Relaxed structures: P3121 Se(10-10) on R-3m CuCrO2(11-20)

4 cells of Se(10-10) on 3 of CuCrO2(11-20), with [0001] along [1-100]; the film is strained by +0.7% and −0.5% in the plane and +0.0% along its normal. The learned potential PET-MAD placed the film on the substrate, for up to three pairs of terminations. DFT then relaxed up to 6 Å on each side of the interface, with the rest of the substrate held and the rest of the film rigid, and the same atoms of each slab alone.

The interface (Cr39Cu39O78Se72), relaxed in r2SCAN+rVV10:
228
Lattice="5.0591 0 0 -0.1329 17.1942 0 0 0 53.76" pbc="T T F"
O 2.344 1.85 6.584
O 4.363 3.868 6.578
O 3.986 7.581 6.584
O 0.946 9.6 6.578
O 0.569 13.313 6.584
O 2.588 15.331 6.578
Cu 4.175 5.725 6.716
Cu 0.758 11.456 6.716
Cu 2.4 17.187 6.716
Cr 0.822 2.858 6.774
Cr 2.464 8.589 6.774
Cr 4.106 14.321 6.774
Cr 3.351 2.863 7.965
Cr -0.066 8.595 7.965
Cr 1.576 14.326 7.965
O 4.986 1.827 8.126
O 1.717 3.898 8.123
O 1.569 7.558 8.126
O 3.359 9.629 8.123
O 3.211 13.289 8.126
O -0.058 15.361 8.123
Cu 1.638 5.728 8.198
Cu 3.28 11.459 8.198
Cu 4.922 17.191 8.198
O 2.498 1.856 9.557
Cr 0.822 2.864 9.607
O 4.206 3.872 9.554
Cu 4.179 5.73 9.569
O 4.14 7.587 9.557
Cr 2.464 8.595 9.607
O 0.789 9.603 9.554
Cu 0.762 11.461 9.569
O 0.723 13.319 9.557
Cr 4.106 14.327 9.607
O 2.431 15.335 9.554
Cu 2.404 17.192 9.569
Cr 3.35 2.867 11.026
Cr -0.067 8.598 11.026
Cr 1.575 14.33 11.026
Cu 0 -0.001 11.069
O 5.038 1.849 11.068
O 1.665 3.882 11.068
Cu 1.643 5.731 11.069
O 1.621 7.58 11.068
O 3.307 9.613 11.068
Cu 3.285 11.462 11.069
O 3.263 13.311 11.068
O -0.11 15.345 11.068
Cu 2.53 0 12.531
O 2.521 1.839 12.531
Cr 0.821 2.866 12.531
O 4.18 3.892 12.531
Cu 4.172 5.731 12.531
O 4.163 7.571 12.531
Cr 2.463 8.597 12.531
O 0.763 9.623 12.531
Cu 0.755 11.463 12.531
O 0.746 13.302 12.531
Cr 4.105 14.329 12.531
O 2.405 15.355 12.531
Cu 0 0 14.016
O -0.008 1.839 14.016
Cr 3.351 2.866 14.016
O 1.65 3.892 14.016
Cu 1.642 5.731 14.016
O 1.634 7.571 14.016
Cr -0.066 8.597 14.016
O 3.292 9.623 14.016
Cu 3.284 11.463 14.016
O 3.276 13.302 14.016
Cr 1.576 14.329 14.016
O 4.935 15.355 14.016
Cu 2.53 0 15.501
O 2.521 1.839 15.501
Cr 0.821 2.866 15.501
O 4.18 3.892 15.501
Cu 4.172 5.731 15.501
O 4.163 7.571 15.501
Cr 2.463 8.597 15.501
O 0.763 9.623 15.501
Cu 0.755 11.463 15.501
O 0.746 13.302 15.501
Cr 4.105 14.329 15.501
O 2.405 15.355 15.501
Cu 0 0 16.985
O -0.008 1.839 16.985
Cr 3.351 2.866 16.985
O 1.65 3.892 16.985
Cu 1.642 5.731 16.985
O 1.634 7.571 16.985
Cr -0.066 8.597 16.985
O 3.292 9.623 16.985
Cu 3.284 11.463 16.985
O 3.276 13.302 16.985
Cr 1.576 14.329 16.985
O 4.935 15.355 16.985
Cu 2.53 0 18.47
O 2.521 1.839 18.47
Cr 0.821 2.866 18.47
O 4.18 3.892 18.47
Cu 4.172 5.731 18.47
O 4.163 7.571 18.47
Cr 2.463 8.597 18.47
O 0.763 9.623 18.47
Cu 0.755 11.463 18.47
O 0.746 13.302 18.47
Cr 4.105 14.329 18.47
O 2.405 15.355 18.47
O -0.105 15.348 19.945
O -0.012 1.838 19.953
Cr 3.346 2.866 19.968
O 1.644 3.891 19.958
Cu 1.638 5.732 19.963
O 1.63 7.572 19.957
Cr 4.985 8.594 19.967
O 3.284 9.619 19.961
Cu 3.29 11.457 19.958
O 3.296 13.294 19.954
Cr 1.596 14.321 19.957
Cu -0.126 17.19 19.953
O 2.506 1.841 21.436
Cr 0.808 2.866 21.424
O 4.167 3.881 21.446
O 4.141 7.575 21.442
Cr 2.448 8.599 21.427
O 0.748 9.611 21.442
O 0.795 13.296 21.433
Cr 4.151 14.311 21.422
O 2.462 15.348 21.401
Cu 2.419 17.192 21.414
Cu 4.153 5.728 21.464
Cu 0.77 11.455 21.453
Cu 0.026 0.002 22.829
O 5.024 1.835 22.917
O 1.631 3.878 22.941
Cu 1.618 5.72 22.906
O 1.603 7.563 22.922
Cu 3.318 11.475 22.928
O -0.032 15.36 22.854
Cr 3.328 2.856 22.997
Cr 4.963 8.6 22.99
O 3.269 9.624 22.952
O 3.363 13.321 22.977
Cr 1.667 14.333 22.956
Cu 2.495 0.015 24.249
Cu 4.129 5.736 24.223
Cu 0.781 11.489 24.194
O 2.63 15.433 24.21
O 2.391 1.807 24.346
Cr 0.791 2.861 24.32
O 4.241 3.923 24.33
Cr 2.412 8.566 24.306
O 0.834 9.667 24.293
O 0.749 13.311 24.303
Cr 4.254 14.429 24.338
O 4.045 7.562 24.373
Se 0.467 16.313 25.898
Se 0.846 7.76 26.543
Se 1.003 3.733 26.723
Se 0.864 11.848 26.806
Se 3.858 14.664 27.081
Se 4.419 2.026 27.238
Se 4.206 6.186 27.395
Se 4.192 10.402 27.538
Se 2.122 16.116 27.622
Se 2.53 7.597 28.245
Se 2.765 3.304 28.308
Se 2.56 11.849 28.541
Se 0.922 1.089 30.322
Se 0.883 5.371 30.326
Se 0.84 9.706 30.328
Se 0.807 13.965 30.336
Se 4.14 16.832 31.112
Se 4.26 3.906 31.204
Se 4.219 8.224 31.187
Se 4.211 12.511 31.252
Se 2.597 1.086 32.023
Se 2.564 5.385 32.023
Se 2.531 9.684 32.023
Se 2.497 13.982 32.023
Se 0.901 3.236 34.049
Se 0.868 7.534 34.049
Se 0.834 11.833 34.049
Se 0.801 16.131 34.049
Se 4.258 1.786 34.898
Se 4.225 6.085 34.898
Se 4.192 10.383 34.898
Se 4.159 14.682 34.898
Se 2.58 3.236 35.757
Se 2.547 7.534 35.757
Se 2.514 11.833 35.757
Se 2.481 16.131 35.757
Se 0.917 1.086 37.783
Se 0.884 5.385 37.783
Se 0.851 9.683 37.783
Se 0.818 13.982 37.783
Se 4.242 3.935 38.632
Se 4.209 8.234 38.632
Se 4.175 12.532 38.632
Se 4.142 16.831 38.632
Se 2.597 1.086 39.49
Se 2.564 5.385 39.49
Se 2.531 9.684 39.49
Se 2.497 13.982 39.49
Se 0.901 3.236 41.517
Se 0.868 7.534 41.517
Se 0.834 11.833 41.517
Se 0.801 16.131 41.517
Se 4.258 1.786 42.366
Se 4.225 6.085 42.366
Se 4.192 10.383 42.366
Se 4.159 14.682 42.366
Se 2.562 3.21 43.218
Se 2.528 7.508 43.218
Se 2.495 11.807 43.218
Se 2.462 16.105 43.218
Se 0.819 1.045 45.373
Se 0.785 5.343 45.373
Se 0.752 9.642 45.373
Se 0.719 13.941 45.373
Se 4.178 3.899 46.281
Se 4.145 8.197 46.281
Se 4.112 12.496 46.281
Se 4.078 16.794 46.281
Se 2.495 0.999 47.064
Se 2.462 5.297 47.064
Se 2.428 9.596 47.064
Se 2.395 13.894 47.064

The strained slab of P3121 Se(10-10) alone (Se72), relaxed in r2SCAN+rVV10:
72
Lattice="5.0591 0 0 -0.1329 17.1942 0 0 0 33.6" pbc="T T F"
Se 0.961 3.165 6.541
Se 0.927 7.464 6.545
Se 0.894 11.764 6.543
Se 0.861 16.063 6.544
Se 4.317 1.737 7.36
Se 4.284 6.035 7.362
Se 4.251 10.335 7.361
Se 4.217 14.633 7.36
Se 2.614 3.175 8.239
Se 2.581 7.473 8.242
Se 2.548 11.773 8.24
Se 2.514 16.071 8.24
Se 0.895 1.011 10.353
Se 0.861 5.31 10.353
Se 0.828 9.609 10.353
Se 0.795 13.907 10.354
Se 4.236 3.844 11.205
Se 4.203 8.143 11.206
Se 4.17 12.441 11.206
Se 4.136 16.74 11.205
Se 2.57 1.004 12.057
Se 2.537 5.302 12.057
Se 2.504 9.601 12.057
Se 2.471 13.899 12.057
Se 0.874 3.153 14.083
Se 0.841 7.451 14.083
Se 0.808 11.75 14.083
Se 0.774 16.048 14.083
Se 4.232 1.703 14.932
Se 4.199 6.002 14.932
Se 4.165 10.3 14.932
Se 4.132 14.599 14.932
Se 2.554 3.153 15.79
Se 2.521 7.451 15.79
Se 2.487 11.75 15.79
Se 2.454 16.049 15.79
Se 0.891 1.004 17.817
Se 0.858 5.302 17.817
Se 0.824 9.601 17.817
Se 0.791 13.899 17.817
Se 4.215 3.853 18.666
Se 4.182 8.151 18.666
Se 4.149 12.45 18.666
Se 4.116 16.748 18.666
Se 2.57 1.004 19.524
Se 2.537 5.302 19.524
Se 2.504 9.601 19.524
Se 2.471 13.899 19.524
Se 0.874 3.153 21.551
Se 0.841 7.451 21.551
Se 0.808 11.75 21.551
Se 0.774 16.048 21.551
Se 4.232 1.703 22.4
Se 4.199 6.002 22.4
Se 4.165 10.3 22.4
Se 4.132 14.599 22.4
Se 2.535 3.127 23.252
Se 2.502 7.426 23.252
Se 2.469 11.724 23.252
Se 2.435 16.023 23.252
Se 0.792 0.962 25.406
Se 0.759 5.261 25.406
Se 0.726 9.559 25.406
Se 0.692 13.858 25.406
Se 4.151 3.816 26.315
Se 4.118 8.115 26.315
Se 4.085 12.413 26.315
Se 4.052 16.712 26.315
Se 2.468 0.916 27.098
Se 2.435 5.214 27.098
Se 2.402 9.513 27.098
Se 2.368 13.812 27.098
